Relaxed structures from a DFT study of these cases:
- a 2-atom Ir cluster on bare α-Al2O3(0001)
- a single Ir adatom on bare α-Al2O3(0001)
- a 3-atom Ir cluster on bare α-Al2O3(0001)
- a 4-atom Ir cluster on bare α-Al2O3(0001)
- a 5-atom Ir cluster on bare α-Al2O3(0001)
- a 6-atom Ir cluster on bare α-Al2O3(0001)

They can include metastable forms and reference structures, such as a clean host or a free molecule. Learned potentials proposed many of the starting structures, and made any amorphous part.

A slab (Al56Ir3O84, net moment 3 μB), relaxed in PBEsol with the first 35 atoms held:
143
Lattice="12.5758 0 0 -6.2879 10.891 0 0 0 25.3" pbc="T T F"
Al 0.001 0 2
Al 8.085 1.556 2
Al 3.594 3.112 2
Al -0.897 4.668 2
Al 7.187 6.224 2
Al 2.696 7.78 2
Al -1.796 9.336 2
O 11.002 0.59 2.137
O 1.299 1.069 2.137
O 3.871 1.453 2.137
O 6.511 2.146 2.137
O 9.383 2.625 2.137
O -0.621 3.009 2.137
O 2.019 3.702 2.137
O 4.892 4.181 2.137
O 7.464 4.565 2.137
O -2.472 5.258 2.137
O 0.401 5.737 2.137
O 2.972 6.121 2.137
O 5.612 6.814 2.137
O -4.091 7.293 2.137
O -1.519 7.677 2.137
O 1.121 8.369 2.137
O 3.994 8.848 2.137
O 6.565 9.233 2.137
O -3.37 9.925 2.137
O -0.498 10.404 2.137
O 2.074 10.789 2.137
Al 5.39 1.038 3.002
Al 0.899 2.593 3.002
Al 8.984 4.149 3.002
Al 4.492 5.705 3.002
Al 0.001 7.261 3.002
Al -4.49 8.817 3.002
Al 3.594 10.373 3.002
Al 2.697 0.522 3.296
Al 10.78 2.075 3.289
Al 6.286 3.631 3.296
Al 1.799 5.186 3.297
Al -2.693 6.744 3.296
Al 5.389 8.297 3.293
Al 0.899 9.852 3.296
O 4.272 0.063 4.299
O 6.781 0.558 4.284
O 9.593 0.937 4.284
O -0.215 1.625 4.278
O 2.304 2.115 4.29
O 5.101 2.49 4.297
O 7.864 3.179 4.289
O 10.378 3.681 4.286
O 0.619 4.049 4.286
O 3.383 4.735 4.287
O 5.896 5.228 4.292
O 8.7 5.606 4.301
O -1.12 6.287 4.3
O 1.402 6.783 4.295
O 4.21 7.154 4.29
O 6.973 7.841 4.296
O -3.088 8.338 4.297
O -0.286 8.713 4.296
O 2.479 9.395 4.293
O 4.996 9.885 4.276
O -4.772 10.26 4.284
Al 0.004 0 5.145
Al 8.072 1.549 5.169
Al 3.592 3.121 5.198
Al -0.89 4.668 5.179
Al 7.183 6.225 5.197
Al 2.703 7.772 5.197
Al -1.795 9.336 5.198
Al 5.38 1.042 5.604
Al 0.916 2.597 5.621
Al 8.974 4.167 5.591
Al 4.494 5.702 5.598
Al 0.008 7.266 5.605
Al -4.485 8.813 5.601
Al 3.579 10.353 5.61
O 11.195 0.457 6.428
O -0.639 3.239 6.444
O 8.357 0.124 6.467
O 1.118 0.951 6.46
O 3.874 1.662 6.518
O 6.682 2.04 6.497
O 9.2 2.548 6.473
O 2.214 3.601 6.478
O 4.712 4.094 6.506
O 7.474 4.777 6.5
O 0.218 5.644 6.496
O 2.995 6.329 6.507
O 5.787 6.697 6.506
O 8.309 7.199 6.514
O -1.503 7.881 6.508
O 1.303 8.266 6.503
O 3.824 8.744 6.491
O 6.571 9.425 6.501
O -3.207 9.811 6.518
O -0.683 10.319 6.509
O -2.312 5.11 6.562
Al 10.774 2.043 7.295
Al 2.675 0.549 7.525
Al 6.286 3.634 7.506
Al 1.812 5.183 7.505
Al -2.679 6.739 7.526
Al 5.387 8.289 7.496
Al 0.923 9.865 7.51
Al -6.28 10.889 7.711
Al 8.089 1.55 7.761
Al 3.564 3.111 7.804
Al -0.85 4.652 7.788
Al 7.2 6.222 7.796
Al 2.71 7.815 7.798
Al -1.79 9.346 7.793
O -0.372 1.625 8.433
O 9.654 1.134 8.558
O 7.708 3.076 8.642
O 0.662 4.239 8.625
O 2.32 9.347 8.646
O 6.984 0.457 8.667
O 2.428 2.022 8.682
O 5.112 2.708 8.66
O 3.194 4.641 8.672
O 6.085 5.112 8.666
Al 4.501 5.714 8.741
O 8.72 5.81 8.681
O -1.285 6.174 8.667
O 1.598 6.681 8.656
O 4.232 7.39 8.671
O 6.785 7.756 8.66
O -2.898 8.224 8.672
Al -4.48 8.832 8.739
O -0.264 8.936 8.661
O 5.18 9.816 8.682
O -4.797 10.501 8.661
O -2.214 10.866 8.669
Al 5.391 1.04 8.759
O -1.952 3.52 8.782
Al 9.011 4.146 8.796
Al 0.012 7.265 8.767
Al 0.905 2.636 9.221
Al 3.556 10.406 9.199
Ir 11.351 1.999 10.278
Ir 5.298 10.464 10.816
Ir 11.132 1.194 12.453

A slab (Al56Ir3O84, net moment 3 μB), relaxed in rev-vdW-DF2 with the first 35 atoms held:
143
Lattice="12.5758 0 0 -6.2879 10.891 0 0 0 25.3" pbc="T T F"
Al 0.001 0 2
Al 8.085 1.556 2
Al 3.594 3.112 2
Al -0.897 4.668 2
Al 7.187 6.224 2
Al 2.696 7.78 2
Al -1.796 9.336 2
O 11.002 0.59 2.137
O 1.299 1.069 2.137
O 3.871 1.453 2.137
O 6.511 2.146 2.137
O 9.383 2.625 2.137
O -0.621 3.009 2.137
O 2.019 3.702 2.137
O 4.892 4.181 2.137
O 7.464 4.565 2.137
O -2.472 5.258 2.137
O 0.401 5.737 2.137
O 2.972 6.121 2.137
O 5.612 6.814 2.137
O -4.091 7.293 2.137
O -1.519 7.677 2.137
O 1.121 8.369 2.137
O 3.994 8.848 2.137
O 6.565 9.233 2.137
O -3.37 9.925 2.137
O -0.498 10.404 2.137
O 2.074 10.789 2.137
Al 5.39 1.038 3.002
Al 0.899 2.593 3.002
Al 8.984 4.149 3.002
Al 4.492 5.705 3.002
Al 0.001 7.261 3.002
Al -4.49 8.817 3.002
Al 3.594 10.373 3.002
Al 2.697 0.521 3.304
Al 10.78 2.076 3.297
Al 6.287 3.631 3.304
Al 1.799 5.186 3.304
Al -2.693 6.744 3.304
Al 5.389 8.296 3.301
Al 0.898 9.852 3.303
O 4.272 0.063 4.307
O 6.784 0.558 4.294
O 9.594 0.937 4.294
O -0.216 1.624 4.289
O 2.304 2.115 4.3
O 5.102 2.491 4.306
O 7.864 3.178 4.298
O 10.38 3.679 4.296
O 0.618 4.049 4.296
O 3.382 4.734 4.298
O 5.897 5.227 4.301
O 8.7 5.606 4.31
O -1.121 6.287 4.308
O 1.402 6.782 4.303
O 4.209 7.156 4.3
O 6.973 7.841 4.306
O -3.087 8.338 4.307
O -0.286 8.714 4.304
O 2.479 9.394 4.302
O 4.996 9.886 4.286
O -4.772 10.263 4.294
Al 8.074 1.551 5.182
Al 3.593 3.119 5.208
Al -0.891 4.669 5.192
Al 7.183 6.226 5.207
Al 2.7 7.771 5.207
Al -1.794 9.337 5.208
Al -6.285 10.89 5.158
Al 5.382 1.041 5.624
Al 0.915 2.598 5.635
Al 8.975 4.167 5.611
Al 4.494 5.702 5.619
Al 0.006 7.265 5.623
Al -4.484 8.813 5.622
Al 3.579 10.353 5.624
O 8.357 0.121 6.489
O 11.193 0.46 6.45
O 1.118 0.954 6.485
O 3.873 1.661 6.533
O 6.685 2.043 6.516
O 9.202 2.545 6.492
O -0.639 3.234 6.468
O 2.212 3.602 6.499
O 4.714 4.089 6.523
O 7.471 4.776 6.519
O 0.22 5.642 6.513
O 2.99 6.329 6.524
O 5.79 6.702 6.524
O 8.311 7.194 6.53
O -1.509 7.881 6.525
O 1.303 8.267 6.518
O 3.825 8.744 6.512
O 6.568 9.427 6.517
O -3.203 9.817 6.533
O -0.679 10.314 6.526
O -2.306 5.118 6.572
Al 10.772 2.043 7.324
Al 2.679 0.546 7.539
Al 6.286 3.633 7.522
Al 1.81 5.184 7.521
Al -2.68 6.739 7.539
Al 5.389 8.289 7.512
Al 0.92 9.862 7.525
Al -6.28 10.887 7.733
Al 8.09 1.55 7.784
Al 3.57 3.111 7.822
Al -0.854 4.654 7.807
Al 7.2 6.223 7.814
Al 2.708 7.81 7.816
Al -1.792 9.344 7.811
O -0.372 1.62 8.48
O 9.652 1.127 8.589
O 0.658 4.237 8.65
O 6.981 0.458 8.696
O 2.433 2.022 8.707
O 5.113 2.703 8.689
O 7.711 3.076 8.676
O 3.2 4.642 8.699
O 6.082 5.116 8.696
O 8.719 5.805 8.708
O -1.283 6.176 8.696
O 1.593 6.682 8.686
O 4.23 7.385 8.699
O 6.79 7.757 8.69
O -2.904 8.227 8.701
O -0.268 8.929 8.69
O 2.318 9.341 8.671
O 5.175 9.819 8.708
O -4.796 10.496 8.689
O -2.207 10.865 8.699
O -1.961 3.526 8.808
Al 4.502 5.714 8.848
Al 5.393 1.04 8.859
Al 9.003 4.147 8.904
Al 0.012 7.264 8.864
Al -4.481 8.832 8.851
Al 0.912 2.637 9.249
Al 3.552 10.399 9.23
Ir 11.354 1.997 10.347
Ir 5.286 10.445 10.885
Ir 11.133 1.189 12.54

A slab (Al56Ir4O84, net moment 4 μB), relaxed in r2SCAN+rVV10 with the first 35 atoms held:
144
Lattice="12.5758 0 0 -6.2879 10.891 0 0 0 25.3" pbc="T T F"
Al 0.001 0 2
Al 8.085 1.556 2
Al 3.594 3.112 2
Al -0.897 4.668 2
Al 7.187 6.224 2
Al 2.696 7.78 2
Al -1.796 9.336 2
O 11.002 0.59 2.137
O 1.299 1.069 2.137
O 3.871 1.453 2.137
O 6.511 2.146 2.137
O 9.383 2.625 2.137
O -0.621 3.009 2.137
O 2.019 3.702 2.137
O 4.892 4.181 2.137
O 7.464 4.565 2.137
O -2.472 5.258 2.137
O 0.401 5.737 2.137
O 2.972 6.121 2.137
O 5.612 6.814 2.137
O -4.091 7.293 2.137
O -1.519 7.677 2.137
O 1.121 8.369 2.137
O 3.994 8.848 2.137
O 6.565 9.233 2.137
O -3.37 9.925 2.137
O -0.498 10.404 2.137
O 2.074 10.789 2.137
Al 5.39 1.038 3.002
Al 0.899 2.593 3.002
Al 8.984 4.149 3.002
Al 4.492 5.705 3.002
Al 0.001 7.261 3.002
Al -4.49 8.817 3.002
Al 3.594 10.373 3.002
Al 2.692 0.523 3.277
Al 10.778 2.076 3.287
Al 6.29 3.63 3.287
Al 1.797 5.181 3.289
Al -2.7 6.739 3.281
Al 5.396 8.297 3.283
Al 0.901 9.858 3.285
O 4.277 0.069 4.26
O 6.795 0.56 4.276
O 9.585 0.924 4.283
O -0.223 1.625 4.277
O 2.29 2.13 4.268
O 5.108 2.498 4.268
O 7.874 3.176 4.277
O 10.381 3.671 4.278
O 0.606 4.062 4.297
O 3.376 4.742 4.28
O 5.896 5.232 4.285
O 8.697 5.6 4.277
O -1.108 6.28 4.293
O 1.405 6.798 4.309
O 4.218 7.157 4.281
O 6.975 7.839 4.286
O -3.077 8.326 4.27
O -0.285 8.697 4.277
O 2.46 9.373 4.311
O 4.981 9.888 4.282
O -4.786 10.265 4.267
Al -1.794 9.35 5.118
Al 12.567 0.002 5.155
Al 8.082 1.564 5.183
Al 3.594 3.124 5.156
Al -0.922 4.652 5.202
Al 7.196 6.214 5.186
Al 2.741 7.753 5.186
Al -0.011 7.245 5.537
Al 5.409 1.05 5.605
Al 0.893 2.616 5.608
Al 8.977 4.146 5.593
Al 4.507 5.705 5.6
Al -4.513 8.794 5.601
Al 3.577 10.374 5.597
O 1.113 0.964 6.431
O 3.855 1.7 6.388
O -3.193 9.803 6.389
O -0.671 10.272 6.418
O 8.359 0.098 6.491
O 11.168 0.482 6.473
O 6.704 2.049 6.453
O 9.2 2.531 6.484
O -0.622 3.237 6.475
O 2.204 3.59 6.495
O 4.714 4.098 6.476
O 7.479 4.777 6.491
O -2.306 5.136 6.486
O 0.222 5.676 6.54
O 2.986 6.34 6.486
O 5.793 6.715 6.487
O 8.317 7.184 6.472
O -1.482 7.864 6.524
O 3.763 8.75 6.499
O 6.563 9.459 6.471
O 1.132 8.215 6.665
Al 2.711 0.527 7.261
Al 10.781 2.083 7.482
Al 6.286 3.623 7.489
Al 1.815 5.148 7.542
Al -2.703 6.727 7.497
Al 5.417 8.306 7.502
Al 0.865 9.926 7.524
Al -1.843 9.384 7.65
Al -0.008 0.012 7.729
Al 3.623 3.095 7.74
Al 8.056 1.565 7.772
Al -0.88 4.647 7.816
Al 7.197 6.256 7.772
Al 2.703 7.768 7.817
Al 0.033 7.292 8.269
O 4.128 0.09 8.353
O 6.908 0.477 8.613
O 9.594 1.143 8.623
O -0.381 1.531 8.597
O 2.458 1.957 8.61
O 5.122 2.667 8.583
O 7.685 3.092 8.635
O 3.22 4.603 8.646
O 6.079 5.129 8.63
O -1.278 6.222 8.591
O 1.58 6.642 8.641
O 4.236 7.36 8.647
O 6.823 7.792 8.613
O -2.94 8.292 8.623
O 2.268 9.315 8.649
O 5.165 9.8 8.623
O -4.734 10.478 8.587
O -2.025 3.557 8.651
O 0.641 4.168 8.664
O 8.71 5.828 8.653
Al 8.979 4.162 8.778
Al 4.502 5.695 8.804
O -0.416 8.936 8.751
Al 3.581 10.378 8.785
Al 0.892 2.539 9.127
Al 5.367 1.056 9.171
Al -4.519 8.803 9.252
Ir 2.478 0.529 10.283
Ir -1.857 9.223 10.515
Ir 4.592 0.521 11.431
Ir -3.972 9.412 11.558

A slab (Al56Ir4O84, net moment 4 μB), relaxed in r2SCAN+rVV10 with the first 35 atoms held:
144
Lattice="12.5758 0 0 -6.2879 10.891 0 0 0 25.3" pbc="T T F"
Al 0.001 0 2
Al 8.085 1.556 2
Al 3.594 3.112 2
Al -0.897 4.668 2
Al 7.187 6.224 2
Al 2.696 7.78 2
Al -1.796 9.336 2
O 11.002 0.59 2.137
O 1.299 1.069 2.137
O 3.871 1.453 2.137
O 6.511 2.146 2.137
O 9.383 2.625 2.137
O -0.621 3.009 2.137
O 2.019 3.702 2.137
O 4.892 4.181 2.137
O 7.464 4.565 2.137
O -2.472 5.258 2.137
O 0.401 5.737 2.137
O 2.972 6.121 2.137
O 5.612 6.814 2.137
O -4.091 7.293 2.137
O -1.519 7.677 2.137
O 1.121 8.369 2.137
O 3.994 8.848 2.137
O 6.565 9.233 2.137
O -3.37 9.925 2.137
O -0.498 10.404 2.137
O 2.074 10.789 2.137
Al 5.39 1.038 3.002
Al 0.899 2.593 3.002
Al 8.984 4.149 3.002
Al 4.492 5.705 3.002
Al 0.001 7.261 3.002
Al -4.49 8.817 3.002
Al 3.594 10.373 3.002
Al 2.698 0.52 3.277
Al 10.777 2.077 3.279
Al 6.29 3.631 3.285
Al 1.797 5.189 3.287
Al -2.695 6.742 3.285
Al 5.39 8.295 3.28
Al 0.902 9.854 3.289
O 4.286 0.065 4.283
O 6.788 0.559 4.287
O 9.591 0.934 4.283
O -0.219 1.627 4.257
O 2.305 2.123 4.277
O 5.103 2.49 4.285
O 7.868 3.17 4.281
O 10.383 3.675 4.28
O 0.612 4.051 4.29
O 3.377 4.735 4.283
O 5.892 5.224 4.281
O 8.696 5.594 4.276
O -1.11 6.29 4.288
O 1.405 6.789 4.295
O 4.204 7.156 4.285
O 6.973 7.836 4.275
O -3.084 8.334 4.276
O -0.28 8.718 4.297
O 2.479 9.396 4.293
O 4.984 9.893 4.26
O -4.773 10.266 4.263
Al 12.566 0 5.094
Al 8.084 1.555 5.178
Al 3.593 3.121 5.168
Al -0.907 4.672 5.183
Al 7.191 6.217 5.174
Al 2.706 7.78 5.194
Al -1.793 9.33 5.175
Al 5.405 1.037 5.587
Al 0.891 2.621 5.598
Al 8.983 4.152 5.583
Al 4.491 5.704 5.585
Al 0.01 7.263 5.599
Al -4.491 8.793 5.599
Al 3.582 10.375 5.613
O 11.193 0.492 6.441
O 1.114 0.974 6.396
O 6.539 9.444 6.41
O -3.157 9.816 6.419
O 8.351 0.113 6.475
O 3.877 1.654 6.478
O 6.68 2.034 6.487
O 9.197 2.532 6.478
O -0.625 3.211 6.47
O 2.211 3.579 6.486
O 4.705 4.081 6.482
O 7.476 4.764 6.48
O -2.301 5.14 6.49
O 0.223 5.641 6.49
O 2.995 6.329 6.503
O 5.785 6.693 6.469
O 8.305 7.172 6.451
O -1.499 7.887 6.495
O 1.303 8.27 6.514
O 3.826 8.758 6.493
O -0.7 10.34 6.546
Al 2.679 0.501 7.279
Al 10.769 2.064 7.446
Al 6.291 3.631 7.478
Al 1.794 5.178 7.5
Al -2.709 6.753 7.495
Al 5.419 8.286 7.45
Al 0.919 9.866 7.519
Al 0.031 -0.001 7.596
Al 8.093 1.542 7.761
Al 3.577 3.117 7.757
Al -0.886 4.65 7.765
Al 7.199 6.239 7.756
Al 2.716 7.817 7.792
Al -1.827 9.32 7.779
O -4.701 10.395 8.387
O 9.622 1.117 8.594
O -0.363 1.482 8.612
O 2.413 1.976 8.63
O 5.091 2.684 8.622
O 7.687 3.072 8.625
O -2.004 3.533 8.632
O 0.63 4.215 8.613
O 3.198 4.631 8.645
O 6.066 5.12 8.614
O 8.706 5.799 8.634
O -1.294 6.186 8.628
O 1.585 6.686 8.64
O 4.243 7.391 8.64
O 6.805 7.78 8.564
O -2.967 8.24 8.612
O 6.97 0.454 8.663
Al 8.993 4.138 8.747
Al 4.493 5.719 8.749
O -0.287 8.931 8.651
O 2.355 9.349 8.671
O 5.215 9.867 8.656
O -2.257 10.884 8.714
Al 5.396 1.037 8.81
Al -0.001 7.264 8.76
Al 3.618 10.414 9.148
Al -4.517 8.797 9.168
Al 0.845 2.641 9.253
Ir 2.437 0.625 10.317
Ir 12.23 0.135 10.393
Ir -4.939 9.688 11.42
Ir 0.848 1.863 11.577

A slab (Al56Ir4O84, net moment 2 μB), relaxed in r2SCAN+rVV10 with the first 35 atoms held:
144
Lattice="12.5758 0 0 -6.2879 10.891 0 0 0 25.3" pbc="T T F"
Al 0.001 0 2
Al 8.085 1.556 2
Al 3.594 3.112 2
Al -0.897 4.668 2
Al 7.187 6.224 2
Al 2.696 7.78 2
Al -1.796 9.336 2
O 11.002 0.59 2.137
O 1.299 1.069 2.137
O 3.871 1.453 2.137
O 6.511 2.146 2.137
O 9.383 2.625 2.137
O -0.621 3.009 2.137
O 2.019 3.702 2.137
O 4.892 4.181 2.137
O 7.464 4.565 2.137
O -2.472 5.258 2.137
O 0.401 5.737 2.137
O 2.972 6.121 2.137
O 5.612 6.814 2.137
O -4.091 7.293 2.137
O -1.519 7.677 2.137
O 1.121 8.369 2.137
O 3.994 8.848 2.137
O 6.565 9.233 2.137
O -3.37 9.925 2.137
O -0.498 10.404 2.137
O 2.074 10.789 2.137
Al 5.39 1.038 3.002
Al 0.899 2.593 3.002
Al 8.984 4.149 3.002
Al 4.492 5.705 3.002
Al 0.001 7.261 3.002
Al -4.49 8.817 3.002
Al 3.594 10.373 3.002
Al 2.695 0.517 3.283
Al 10.778 2.072 3.288
Al 6.292 3.631 3.286
Al 1.798 5.184 3.275
Al -2.694 6.744 3.285
Al 5.394 8.3 3.279
Al 0.896 9.856 3.28
O 4.275 0.065 4.28
O 6.792 0.563 4.284
O 9.592 0.935 4.292
O -0.214 1.622 4.286
O 2.301 2.114 4.281
O 5.108 2.487 4.28
O 7.874 3.171 4.294
O 10.388 3.666 4.297
O 0.607 4.037 4.282
O 3.381 4.723 4.276
O 5.899 5.227 4.289
O 8.698 5.598 4.289
O -1.119 6.285 4.277
O 1.397 6.782 4.264
O 4.214 7.155 4.258
O 6.975 7.843 4.28
O -3.096 8.344 4.275
O -0.29 8.715 4.279
O 2.48 9.407 4.264
O 4.995 9.898 4.282
O -4.782 10.273 4.281
Al 2.702 7.787 5.096
Al 12.573 -0.001 5.179
Al 8.082 1.55 5.192
Al 3.604 3.105 5.165
Al -0.902 4.67 5.175
Al 7.195 6.232 5.187
Al -1.805 9.336 5.174
Al 5.392 1.039 5.585
Al 0.89 2.577 5.577
Al 8.981 4.145 5.599
Al 4.523 5.697 5.598
Al -0.022 7.275 5.6
Al -4.49 8.817 5.584
Al 3.6 10.382 5.613
O 0.207 5.614 6.423
O 2.976 6.332 6.394
O -1.537 7.895 6.449
O 1.316 8.268 6.434
O 3.812 8.731 6.439
O 8.366 0.088 6.492
O 11.192 0.493 6.472
O 1.116 0.981 6.489
O 3.88 1.664 6.48
O 6.682 2.024 6.502
O 9.206 2.522 6.51
O -0.571 3.219 6.546
O 2.189 3.586 6.463
O 4.694 4.071 6.476
O 7.47 4.771 6.493
O -2.296 5.141 6.496
O 5.788 6.718 6.47
O 8.296 7.206 6.493
O 6.575 9.443 6.478
O -3.204 9.817 6.479
O -0.686 10.314 6.468
Al 1.804 5.193 7.256
Al 2.698 0.516 7.476
Al 10.778 2.059 7.514
Al 6.28 3.645 7.504
Al -2.679 6.756 7.498
Al 5.384 8.312 7.453
Al 0.875 9.836 7.453
Al 2.69 7.752 7.602
Al 12.558 0 7.76
Al 8.102 1.527 7.787
Al 3.613 3.125 7.754
Al -0.898 4.718 7.78
Al 7.158 6.224 7.772
Al -1.785 9.318 7.755
O 1.479 6.626 8.444
O 6.977 0.413 8.64
O 2.477 2.031 8.616
O 5.11 2.695 8.645
O 7.692 3.071 8.639
O -2.002 3.573 8.648
O 3.203 4.705 8.585
O 6.018 5.133 8.617
O 8.698 5.812 8.63
O -1.257 6.243 8.618
O 4.157 7.355 8.612
O 6.757 7.756 8.633
O -2.922 8.237 8.636
O -0.252 8.887 8.559
O 2.355 9.236 8.643
O 5.136 9.785 8.597
O -4.776 10.481 8.623
O -2.189 10.858 8.614
O 9.612 1.085 8.666
O -0.401 1.519 8.659
O 0.671 4.293 8.694
Al 5.403 1.029 8.756
Al 0.895 2.587 8.769
Al 8.986 4.153 8.769
Al -4.504 8.818 8.752
Al -0.027 7.315 9.235
Al 3.621 10.358 9.15
Al 4.541 5.727 9.275
Ir 1.922 5.448 10.193
Ir 2.945 8.098 10.388
Ir 3.762 6.176 11.545
Ir 0.988 7.349 11.466

A slab (Al56Ir4O84, net moment 2 μB), relaxed in r2SCAN+rVV10 with the first 35 atoms held:
144
Lattice="12.5758 0 0 -6.2879 10.891 0 0 0 25.3" pbc="T T F"
Al 0.001 0 2
Al 8.085 1.556 2
Al 3.594 3.112 2
Al -0.897 4.668 2
Al 7.187 6.224 2
Al 2.696 7.78 2
Al -1.796 9.336 2
O 11.002 0.59 2.137
O 1.299 1.069 2.137
O 3.871 1.453 2.137
O 6.511 2.146 2.137
O 9.383 2.625 2.137
O -0.621 3.009 2.137
O 2.019 3.702 2.137
O 4.892 4.181 2.137
O 7.464 4.565 2.137
O -2.472 5.258 2.137
O 0.401 5.737 2.137
O 2.972 6.121 2.137
O 5.612 6.814 2.137
O -4.091 7.293 2.137
O -1.519 7.677 2.137
O 1.121 8.369 2.137
O 3.994 8.848 2.137
O 6.565 9.233 2.137
O -3.37 9.925 2.137
O -0.498 10.404 2.137
O 2.074 10.789 2.137
Al 5.39 1.038 3.002
Al 0.899 2.593 3.002
Al 8.984 4.149 3.002
Al 4.492 5.705 3.002
Al 0.001 7.261 3.002
Al -4.49 8.817 3.002
Al 3.594 10.373 3.002
Al 2.693 0.52 3.284
Al 10.779 2.072 3.284
Al 6.29 3.632 3.284
Al 1.8 5.18 3.274
Al -2.7 6.744 3.282
Al 5.397 8.297 3.281
Al 0.898 9.86 3.283
O 4.277 0.067 4.281
O 6.791 0.56 4.285
O 9.584 0.926 4.288
O -0.221 1.617 4.283
O 2.298 2.114 4.267
O 5.106 2.488 4.276
O 7.869 3.172 4.285
O 10.375 3.665 4.275
O 0.602 4.054 4.279
O 3.382 4.737 4.266
O 5.899 5.227 4.281
O 8.697 5.6 4.28
O -1.115 6.285 4.276
O 1.399 6.802 4.281
O 4.219 7.16 4.268
O 6.984 7.844 4.273
O -3.072 8.34 4.295
O -0.289 8.715 4.295
O 2.46 9.385 4.303
O 4.986 9.892 4.286
O -4.776 10.261 4.277
Al 8.077 1.557 5.189
Al 3.598 3.112 5.153
Al -0.923 4.65 5.168
Al 7.194 6.231 5.182
Al 2.734 7.767 5.16
Al -1.8 9.364 5.199
Al 6.29 10.881 5.182
Al -0.016 7.267 5.508
Al 5.387 1.049 5.596
Al 0.889 2.572 5.604
Al 8.97 4.145 5.591
Al 4.526 5.701 5.607
Al -4.488 8.816 5.592
Al 3.585 10.377 5.595
O 1.109 0.949 6.449
O 2.214 3.597 6.4
O 2.97 6.354 6.41
O 5.811 6.718 6.45
O 8.36 0.094 6.501
O 11.169 0.479 6.484
O 3.87 1.666 6.473
O 6.679 2.041 6.49
O 9.2 2.531 6.493
O -0.613 3.244 6.473
O 4.692 4.077 6.467
O 7.468 4.773 6.482
O -2.303 5.134 6.47
O 0.218 5.678 6.459
O 8.311 7.199 6.483
O -1.457 7.856 6.533
O 3.776 8.745 6.477
O 6.574 9.432 6.482
O -3.188 9.81 6.489
O -0.69 10.321 6.484
O 1.194 8.175 6.624
Al 1.826 5.172 7.237
Al 2.667 0.557 7.489
Al 10.806 2.076 7.502
Al 6.259 3.66 7.499
Al -2.709 6.729 7.505
Al 5.394 8.278 7.486
Al 0.88 9.884 7.542
Al 3.57 3.113 7.737
Al 0.003 0.023 7.764
Al 8.082 1.575 7.77
Al -0.898 4.651 7.76
Al 7.161 6.219 7.766
Al 2.74 7.748 7.79
Al -1.814 9.377 7.802
Al -0.008 7.314 8.23
O 0.711 4.206 8.519
O 3.217 4.753 8.516
O 4.074 0.012 8.64
O 9.604 1.144 8.635
O -0.368 1.554 8.606
O 2.415 2.05 8.579
O 5.078 2.725 8.638
O 7.675 3.093 8.637
O 6.031 5.131 8.61
O 8.698 5.805 8.63
O -1.261 6.193 8.569
O 1.546 6.587 8.621
O 4.243 7.313 8.594
O 6.787 7.746 8.637
O -2.925 8.233 8.626
O -0.291 8.95 8.637
O 2.304 9.282 8.639
O 5.166 9.783 8.616
O -4.771 10.485 8.634
O 6.954 0.481 8.654
O -2.005 3.567 8.656
Al 5.376 1.072 8.817
Al 8.983 4.15 8.775
Al -4.498 8.823 8.769
Al 3.592 10.372 8.766
Al 0.892 2.551 9.252
Al 4.562 5.738 9.275
Ir 1.895 5.018 10.108
Ir 0.674 3.432 11.567
Ir 3.76 5.751 11.577
Ir 3.009 3.542 11.72
